Relaxed crystal structures

Mn3FeCo4 (P4/mmm), relaxed in OFR2:
{"group": "P4/mmm", "cell": {"a": 2.822, "c": 11.306}, "sites": [["Mn", "1a", 0, 0, 0], ["Mn", "2g", 0, 0, 0.2492], ["Fe", "1b", 0, 0, 0.5], ["Co", "2h", 0.5, 0.5, 0.1243], ["Co", "2h", 0.5, 0.5, 0.3783]]}
